Relaxed point defects in Ba3P2O8 (R-3m)

Each is one defect in a periodic cell, named by the atoms that it adds and removes. Nearby atoms may have rearranged, and its site needn't be the most stable one. Unless it was free, the lattice is the bulk crystal's, which may come from another functional.

P in place of one O atom (Ba12O31P9, charge +1), loosely relaxed in r2SCAN:
52
Lattice="-5.6131 -3.2407 7.0213 0 6.4814 7.0213 -5.6131 3.2407 -7.0213" pbc="T T T"
O -7.154 2.334 -5.059
O -4.066 2.343 -5.038
O -5.615 5.059 -4.926
Ba -5.617 3.162 -3.02
P -8.43 1.652 -1.618
P -2.799 1.651 -1.618
P -5.617 6.228 -1.604
O -5.622 7.742 -1.575
P -5.616 3.83 -0.163
O -8.48 1.669 -0.081
O -2.768 1.659 -0.081
O -5.615 5.642 -0.063
P -5.61 3.405 1.874
O -5.611 1.876 2.02
O -7.155 -0.885 2.058
O -4.063 -0.885 2.083
O -8.415 6.644 2.104
O -2.807 6.647 2.119
O -9.973 4 2.166
O -1.25 4.004 2.181
O -6.884 4.047 2.433
O -4.331 4.048 2.423
Ba -8.393 1.626 2.594
Ba -2.83 1.626 2.593
Ba -5.612 6.508 2.708
Ba -5.614 0.013 4.363
Ba -8.47 4.867 4.452
Ba -2.757 4.869 4.454
O -8.373 -0.155 4.84
O -2.852 -0.155 4.835
O -9.955 2.432 4.804
O -1.281 2.424 4.813
O -6.865 2.512 4.919
O -4.364 2.512 4.912
O -7.149 7.411 4.916
O -4.077 7.412 4.907
O -5.612 4.711 4.976
P -5.613 3.245 5.459
Ba -5.605 -3.034 6.994
Ba -8.236 1.611 7.023
Ba -2.994 1.605 7.015
O -5.612 3.204 6.996
O -8.361 4.765 7.029
O -2.902 4.782 7.025
Ba -5.598 6.436 6.993
O -5.624 0.08 7.103
P -5.615 0.046 8.641
P -8.401 4.835 8.555
P -2.829 4.836 8.551
Ba -5.612 3.299 9.643
O -7.159 4.126 11.904
O -4.065 4.125 11.899

P in place of one O atom (Ba12O31P9, charge +3), loosely relaxed in r2SCAN:
52
Lattice="-5.6131 -3.2407 7.0213 0 6.4814 7.0213 -5.6131 3.2407 -7.0213" pbc="T T T"
O -4.04 2.331 -5.009
Ba -5.628 3.417 -3.172
O -8.171 3.128 -2.077
O -3.067 3.119 -2.118
P -5.623 6.491 -1.71
P -3.286 1.724 -1.573
P -7.957 1.734 -1.524
O -2.005 1.006 -1.256
O -9.227 1.086 -1.052
P -5.58 2.899 -0.183
O -5.622 6.496 -0.168
O -6.991 1.974 -0.137
O -4.157 1.977 -0.118
Ba -5.645 9.474 -0.016
O -0.049 1.758 1.829
P -5.616 3.196 1.925
O -1.616 -0.913 2.026
O -9.989 3.915 1.956
O -1.307 3.931 2.073
O -7.147 -0.942 2.22
O -6.906 3.966 2.166
O -4.338 3.97 2.205
O -8.469 6.601 2.19
O -2.795 6.614 2.197
O -4.121 -0.96 2.255
O -5.627 1.751 2.391
Ba -5.631 6.469 2.531
Ba -8.424 1.634 2.564
Ba -2.849 1.62 2.627
Ba -8.398 4.862 4.422
Ba -2.854 4.878 4.422
Ba -5.65 -0.141 4.475
O -7.068 7.315 4.684
O -4.282 7.354 4.705
O -6.904 2.414 4.85
O -9.974 2.538 4.784
O -1.283 2.546 4.801
O -5.626 4.575 4.827
O -4.364 2.402 4.862
P -5.633 3.123 5.362
O -5.773 0.154 6.949
O -5.638 3.154 6.905
Ba -8.357 1.794 6.98
Ba -2.879 1.82 6.977
Ba -5.621 5.979 7.049
O -8.248 4.749 7.114
O -3.02 4.77 7.128
P -5.678 0.011 8.459
P -8.372 4.809 8.646
P -2.896 4.805 8.663
Ba -5.633 3.061 9.535
O -5.616 1.49 11.823

P in place of one O atom (Ba12O31P9, charge -1), loosely relaxed in r2SCAN:
52
Lattice="-5.6131 -3.2407 7.0213 0 6.4814 7.0213 -5.6131 3.2407 -7.0213" pbc="T T T"
O -7.174 2.339 -4.991
O -4.087 2.338 -4.978
O -5.631 5.014 -4.976
Ba -5.631 3.228 -2.91
P -8.472 1.589 -1.622
P -2.793 1.59 -1.621
P -5.631 6.508 -1.621
O -8.566 1.535 -0.091
O -2.705 1.542 -0.089
P -5.641 3.226 -0.134
O -5.63 6.61 -0.09
Ba -5.632 0.03 0.001
Ba -8.402 4.831 -0.002
Ba -2.868 4.826 0.006
P -5.632 3.229 1.877
O -7.185 -0.896 2.071
O -4.076 -0.895 2.074
O -9.981 3.948 2.071
O -1.282 3.947 2.081
O -8.426 6.639 2.076
O -2.836 6.638 2.082
O -5.629 1.763 2.423
O -6.901 3.964 2.424
O -4.358 3.964 2.41
Ba -8.423 1.615 2.604
Ba -2.839 1.61 2.613
Ba -5.635 6.459 2.613
Ba -5.632 -0.005 4.422
Ba -8.432 4.847 4.427
Ba -2.831 4.848 4.425
O -8.405 -0.194 4.878
O -2.861 -0.194 4.879
O -9.983 2.539 4.878
O -1.282 2.54 4.882
O -7.21 7.341 4.88
O -4.054 7.341 4.883
O -6.897 2.499 5.038
O -4.371 2.499 5.025
O -5.633 4.687 5.025
P -5.632 3.23 5.551
O -5.638 0.007 7.032
O -8.425 4.835 7.031
O -2.845 4.837 7.027
O -5.624 3.234 7.08
P -5.634 -0.002 8.559
P -8.432 4.844 8.559
P -2.832 4.846 8.555
Ba -5.633 3.232 9.645
O -5.631 1.474 11.855
O -7.152 4.107 11.858
O -4.113 4.107 11.855
Ba -5.626 3.232 13.974

P in place of one O atom (Ba12O31P9, charge -3), loosely relaxed in r2SCAN:
52
Lattice="-5.6131 -3.2407 7.0213 0 6.4814 7.0213 -5.6131 3.2407 -7.0213" pbc="T T T"
O -7.178 2.339 -5.023
O -4.056 2.358 -4.99
O -5.598 5.03 -4.985
Ba -5.601 3.247 -2.858
P -8.466 1.593 -1.617
P -2.752 1.567 -1.629
P -5.632 6.558 -1.63
O -8.59 1.519 -0.091
O -2.634 1.497 -0.104
O -5.633 6.697 -0.106
Ba -5.582 0.105 0.041
P -5.674 3.207 -0.044
Ba -8.317 4.835 0.041
Ba -2.942 4.784 0.026
O -4.083 -0.934 2.066
P -5.873 3.091 2.078
O -1.297 3.944 2.056
O -2.845 6.627 2.06
O -8.46 6.654 2.068
O -5.19 1.418 2.283
O -6.979 4.518 2.284
O -4.487 3.892 2.522
Ba -2.799 1.611 2.608
Ba -5.619 6.492 2.605
Ba -8.363 1.652 2.661
Ba -5.593 0.004 4.357
Ba -2.913 4.801 4.384
Ba -8.405 4.876 4.36
O -8.369 -0.212 4.891
O -2.858 -0.194 4.883
O -9.981 2.58 4.891
O -1.279 2.582 4.884
O -7.209 7.345 4.882
O -4.018 7.325 4.884
O -6.935 2.477 5.023
O -4.405 2.482 5.11
O -5.666 4.665 5.116
P -5.683 3.199 5.592
O -5.662 -0.018 7.01
O -8.454 4.82 7.009
O -2.859 4.83 7.007
O -5.757 3.151 7.117
P -5.638 0.002 8.535
P -8.429 4.837 8.535
P -2.842 4.841 8.54
O -4.399 0.751 9.059
O -7.161 5.536 9.059
Ba -5.625 3.233 9.654
O -5.641 1.509 11.818
O -7.129 4.083 11.822
O -4.105 4.111 11.848
Ba -5.6 3.249 13.976

P in place of one O atom (Ba12O31P9, charge +2, atomic moments summing to 0.6 μB), loosely relaxed in r2SCAN:
52
Lattice="-5.6131 -3.2407 7.0213 0 6.4814 7.0213 -5.6131 3.2407 -7.0213" pbc="T T T"
O -5.614 5.062 -4.915
Ba -5.614 3.142 -3.061
P -8.391 1.679 -1.606
P -2.837 1.679 -1.605
P -5.615 6.213 -1.621
O -5.617 7.714 -1.526
P -5.618 3.86 -0.165
O -8.376 1.732 -0.067
O -2.86 1.728 -0.066
O -5.61 5.545 -0.045
P -5.611 3.365 1.904
O -7.156 8.806 1.945
O -5.611 1.85 2.031
O -4.066 8.81 1.956
O -7.157 -0.895 2.072
O -4.065 -0.894 2.09
O -8.418 6.634 2.109
O -2.805 6.635 2.12
O -9.973 4.004 2.197
O -1.248 4.007 2.21
O -6.897 4.032 2.364
O -4.321 4.033 2.351
Ba -8.402 1.606 2.6
Ba -2.821 1.606 2.599
Ba -5.613 6.507 2.713
Ba -5.616 -0.007 4.364
Ba -8.472 4.888 4.449
Ba -2.757 4.89 4.45
O -8.417 -0.127 4.848
O -2.81 -0.129 4.844
O -9.95 2.401 4.829
O -1.284 2.397 4.841
O -6.867 2.52 4.873
O -4.367 2.519 4.862
O -5.615 4.713 4.93
O -7.132 7.42 4.904
O -4.097 7.422 4.902
P -5.615 3.249 5.412
Ba -5.611 -3.019 6.994
Ba -8.128 1.646 7.022
Ba -3.104 1.645 7.014
O -5.61 3.191 6.953
O -8.324 4.742 7.026
O -2.923 4.759 7.025
Ba -5.606 6.394 6.989
O -5.62 0.101 7.128
P -8.393 4.823 8.551
P -2.836 4.825 8.55
P -5.614 0.052 8.668
Ba -5.612 3.314 9.662
O -7.182 4.16 11.95
O -4.046 4.158 11.951

P in place of one O atom (Ba12O31P9, charge -2, atomic moments summing to 0.5 μB), loosely relaxed in r2SCAN:
52
Lattice="-5.6131 -3.2407 7.0213 0 6.4814 7.0213 -5.6131 3.2407 -7.0213" pbc="T T T"
O -7.174 2.338 -5.018
O -4.081 2.315 -4.998
O -5.649 5.032 -4.995
Ba -5.553 3.279 -2.936
P -8.485 1.582 -1.667
P -2.775 1.577 -1.602
P -5.635 6.529 -1.599
O -8.597 1.519 -0.142
O -2.686 1.522 -0.071
P -5.644 3.219 -0.121
O -5.639 6.634 -0.069
Ba -5.653 0.083 0.009
Ba -8.369 4.784 0.01
Ba -2.902 4.804 0.004
P -5.66 3.212 1.886
O -4.076 -0.897 2.05
O -7.173 -0.936 2.051
O -10.009 3.978 2.053
O -1.305 3.958 2.081
O -8.427 6.638 2.052
O -2.84 6.614 2.08
O -4.371 3.958 2.412
Ba -8.433 1.609 2.546
O -5.585 1.756 2.466
O -6.884 4.007 2.463
Ba -2.845 1.593 2.641
Ba -5.654 6.462 2.645
Ba -5.655 0.017 4.412
Ba -8.429 4.816 4.409
Ba -2.835 4.843 4.403
O -2.881 -0.198 4.846
O -7.225 7.326 4.849
O -8.366 -0.211 4.897
O -9.978 2.58 4.901
O -1.279 2.551 4.901
O -4.043 7.339 4.899
O -6.876 2.513 5.079
O -4.348 2.515 5.066
O -5.611 4.701 5.065
P -5.612 3.243 5.585
O -5.668 0.025 7.024
O -8.427 4.8 7.022
O -2.85 4.833 7.004
O -5.61 3.245 7.112
P -8.43 4.816 8.549
P -2.832 4.845 8.531
P -5.656 0.015 8.551
Ba -5.625 3.234 9.674
O -4.124 4.099 11.807
O -5.654 1.491 11.869
O -7.148 4.077 11.868
Ba -5.608 3.245 13.971

P in place of one O atom (Ba12O31P9, charge -4, atomic moments summing to 0.5 μB), loosely relaxed in r2SCAN:
52
Lattice="-5.6131 -3.2407 7.0213 0 6.4814 7.0213 -5.6131 3.2407 -7.0213" pbc="T T T"
O -7.161 2.345 -5.029
O -4.068 2.317 -5.007
O -5.64 5.041 -5.007
Ba -5.572 3.265 -2.836
P -8.507 1.57 -1.672
P -2.74 1.565 -1.616
P -5.628 6.565 -1.615
O -8.667 1.48 -0.154
O -2.608 1.519 -0.092
O -5.603 6.705 -0.092
Ba -5.62 0.111 0.039
P -5.71 3.183 -0.027
Ba -8.328 4.795 0.04
Ba -3.054 4.717 0.074
O -4.065 -0.925 2.036
O -8.447 6.663 2.034
O -1.307 3.963 2.059
O -2.835 6.609 2.059
O -5.169 1.4 2.216
P -5.921 3.059 2.166
O -6.986 4.542 2.217
O -4.464 3.901 2.495
Ba -8.432 1.613 2.551
Ba -2.807 1.599 2.624
Ba -5.633 6.488 2.623
Ba -5.649 0.086 4.343
Ba -8.364 4.787 4.341
Ba -2.909 4.8 4.363
O -2.896 -0.211 4.847
O -8.36 -0.222 4.889
O -9.985 2.591 4.892
O -1.283 2.596 4.908
O -7.244 7.318 4.85
O -4.004 7.312 4.906
O -4.402 2.485 5.093
O -5.663 4.669 5.09
O -6.932 2.481 5.3
P -5.635 3.23 5.656
O -5.651 0.026 7.012
O -8.419 4.816 7.011
O -2.804 4.864 6.981
O -5.508 3.306 7.175
P -5.654 0.019 8.535
P -8.424 4.816 8.534
P -2.822 4.852 8.513
O -4.412 0.748 9.08
O -7.171 5.528 9.078
Ba -5.606 3.245 9.683
O -5.643 1.513 11.83
O -7.122 4.078 11.832
O -4.137 4.092 11.775
Ba -5.593 3.251 13.964

One Ba vacancy (Ba32O88P22, charge -2), relaxed in r2SCAN:
142
Lattice="8.4196 8.1018 -7.0213 11.2262 -3.2407 7.0213 0 -3.2407 -14.0427" pbc="T T T"
O 10.018 3.946 -19.062
O 6.785 2.432 -16.116
O 10.053 2.447 -16.111
O 12.55 2.486 -16.076
O 15.608 2.513 -16.1
O 11.338 4.666 -16.12
P 11.27 3.226 -15.588
Ba 0.007 -3.234 -14.014
O 2.736 -1.653 -14.042
O 5.503 -0.062 -13.966
O 11.238 -0.033 -13.983
Ba 14.071 1.642 -14
Ba 8.414 1.84 -14.045
O 5.612 3.231 -14.044
O 11.235 3.255 -14.044
O 8.422 4.842 -13.833
P 11.215 0.007 -12.454
P 16.775 -0.035 -12.49
P 5.561 -0.025 -12.432
P 8.419 4.851 -12.315
O 6.84 0.726 -11.966
O 9.953 0.75 -11.951
O 18.049 0.701 -12.046
O 5.598 -1.468 -11.875
O 11.205 -1.44 -11.894
O 4.321 0.715 -11.876
O 12.475 0.735 -11.922
O 15.539 0.701 -11.917
O 14.054 3.397 -11.881
O 8.417 3.396 -11.775
O 9.684 5.578 -11.787
Ba 8.397 -1.584 -11.388
Ba 14.021 -1.623 -11.363
Ba 5.586 3.214 -11.368
Ba 11.262 3.231 -11.368
Ba 2.567 -1.755 -11.244
Ba 17.078 3.108 -11.238
Ba 5.611 -3.232 -9.621
Ba 11.213 -3.21 -9.635
Ba 8.413 1.64 -9.592
Ba 14.054 1.635 -9.619
O 8.442 -3.405 -9.066
O 14.01 -3.42 -9.081
O 15.517 -0.762 -9.057
O 6.868 -0.724 -9.086
O 9.946 -0.699 -9.068
O 12.468 -0.711 -9.065
O 16.738 1.417 -9.092
O 5.607 1.452 -9.081
O 11.213 1.477 -9.101
O 12.798 4.13 -9.07
O 8.421 6.33 -9.065
O 4.343 -0.736 -8.993
O 7.163 4.146 -9.028
O 9.68 4.148 -9.025
O 15.323 4.127 -9.024
P 16.8 -0.025 -8.566
P 8.45 -4.865 -8.546
P 5.616 0.002 -8.527
P 11.212 0.029 -8.546
P 8.421 4.886 -8.502
P 14.056 4.858 -8.522
O 8.482 -4.894 -7.015
O 11.224 -3.063 -7.007
Ba 2.612 -1.734 -7.027
Ba 14.031 -1.656 -6.977
Ba 8.394 -1.629 -6.967
O 5.696 0.041 -6.997
O 11.201 0.073 -7.015
O 14.013 1.61 -6.966
Ba 17.024 3.142 -7.032
Ba 5.627 3.237 -6.964
Ba 11.224 3.242 -6.965
O 8.416 4.926 -6.973
O 14.025 4.876 -6.993
O 11.354 6.416 -7.005
O 5.718 -3.285 -6.945
O 8.417 1.722 -6.927
P 11.219 -3.152 -5.475
P 11.292 6.452 -5.472
P 5.657 -3.259 -5.411
P 2.802 1.614 -5.437
P 14.047 1.621 -5.437
P 8.416 1.687 -5.39
O 11.22 -4.625 -5.033
O 4.368 -2.528 -4.942
O 6.887 -2.507 -4.852
O 12.473 -2.45 -4.9
O 9.962 -2.449 -4.908
O 2.793 0.15 -4.934
O 8.415 0.213 -4.9
O 14.046 0.168 -4.898
O 4.059 2.33 -4.882
O 15.322 2.341 -4.929
O 12.799 2.356 -4.886
O 5.562 5.007 -4.901
O 11.277 5.013 -4.904
O 18.384 2.343 -4.769
O 7.15 2.387 -4.846
O 9.681 2.391 -4.847
Ba 5.609 -0.007 -4.362
Ba 14.067 4.851 -4.355
Ba 11.221 0.034 -4.339
Ba 8.418 5.138 -4.214
Ba 2.829 -1.633 -2.606
Ba 8.413 -1.621 -2.604
Ba 14.028 -1.639 -2.603
Ba 5.621 3.237 -2.595
Ba 16.833 3.229 -2.606
Ba 11.217 3.261 -2.604
O 9.943 -3.855 -2.083
O 12.507 -3.86 -2.08
O 1.528 0.881 -2.094
O 4.045 0.88 -2.051
O 7.151 0.917 -2.056
O 9.67 0.923 -2.055
O 12.772 0.894 -2.076
O 5.634 -1.791 -2.049
O 11.226 -1.716 -2.027
O 15.293 0.887 -2.048
O 8.408 3.107 -1.979
O 14.042 3.071 -2.048
P 11.225 -3.199 -1.549
P 2.778 1.605 -1.53
P 8.409 1.637 -1.503
P 14.028 1.613 -1.526
O 11.225 -3.258 -0.006
Ba 5.606 0.021 0.044
Ba 11.222 0.037 0.03
O 8.406 1.569 0.029
O 13.998 1.595 0.007
O 16.696 3.166 0.021
O 8.437 -1.577 0.054
O 14.039 -1.587 0.055
P 8.434 -1.612 1.584
O 8.443 -3.076 2.09
O 4.112 -0.914 2.114
O 7.174 -0.894 2.13
O 9.69 -0.882 2.13
O 12.768 -0.899 2.121
Ba 11.228 -3.221 2.672
O 9.704 -2.345 4.936
